Relaxed structures: Pm-3m MgAu(110) on Pm-3m MgAg(110)

2 cells of MgAu(110) on 2 of MgAg(110), with [1-1-1] along [1-11]; the film is strained by +1.0% and +1.0% in the plane and −0.6% along its normal. The learned potential PET-MAD placed the film on the substrate, for up to three pairs of terminations. DFT then relaxed up to 6 Å on each side of the interface, with the rest of the substrate held and the rest of the film rigid, and the same atoms of each slab alone.

The interface (10 Ag, 10 Au and 20 Mg atoms), relaxed in r2SCAN+rVV10:
40
Lattice="3.2858 4.6468 0 -3.2858 4.6468 0 0 0 34.56" pbc="T T F"
Mg 0.001 0.001 6.899
Mg 0.001 4.648 6.899
Ag -1.642 2.325 7.115
Ag 1.644 2.325 7.115
Mg 0.001 2.321 9.331
Ag -1.643 4.645 9.256
Ag 1.643 4.645 9.256
Mg 0.001 6.968 9.331
Mg 0 0 11.595
Ag -1.643 2.323 11.595
Ag 1.643 2.323 11.595
Mg 0 4.647 11.595
Mg 0 2.309 13.899
Ag -1.644 4.633 13.899
Ag 1.645 4.631 13.905
Mg 0.002 6.956 13.898
Mg 0.003 4.613 16.217
Ag -1.641 6.941 16.183
Ag 1.644 6.935 16.19
Mg 0.01 9.264 16.218
Au -1.634 4.603 18.448
Au 1.654 4.602 18.442
Mg 0.009 2.276 18.523
Mg 0.01 6.925 18.53
Mg 0.012 4.594 20.765
Au -1.637 6.914 20.786
Au 1.666 6.906 20.791
Mg 0.014 9.231 20.764
Mg 0.017 2.247 23.058
Au -1.626 4.571 23.058
Au 1.66 4.571 23.058
Mg 0.017 6.894 23.058
Mg 0.016 4.571 25.333
Au -1.629 6.892 25.334
Au 1.656 6.892 25.334
Mg 0.016 9.218 25.333
Au -1.625 4.567 27.512
Au 1.66 4.567 27.512
Mg 0.016 2.247 27.661
Mg 0.016 6.894 27.661

The strained slab of Pm-3m MgAu(110) alone (10 Au and 10 Mg atoms), relaxed in r2SCAN+rVV10:
20
Lattice="3.2858 4.6468 0 -3.2858 4.6468 0 0 0 22.4" pbc="T T F"
Mg 0.018 2.166 6.6
Mg 0.018 6.99 6.588
Au -1.499 4.576 6.743
Au 1.539 4.573 6.747
Au -1.614 6.887 8.922
Au 1.648 6.883 8.923
Mg 0.015 9.218 8.894
Mg 0.015 4.554 8.977
Mg 0.017 2.247 11.209
Au -1.626 4.571 11.209
Au 1.66 4.571 11.209
Mg 0.017 6.894 11.209
Mg 0.016 4.571 13.484
Au -1.629 6.892 13.485
Au 1.656 6.892 13.485
Mg 0.016 9.218 13.484
Au -1.625 4.567 15.663
Au 1.66 4.567 15.663
Mg 0.016 2.247 15.812
Mg 0.016 6.894 15.812
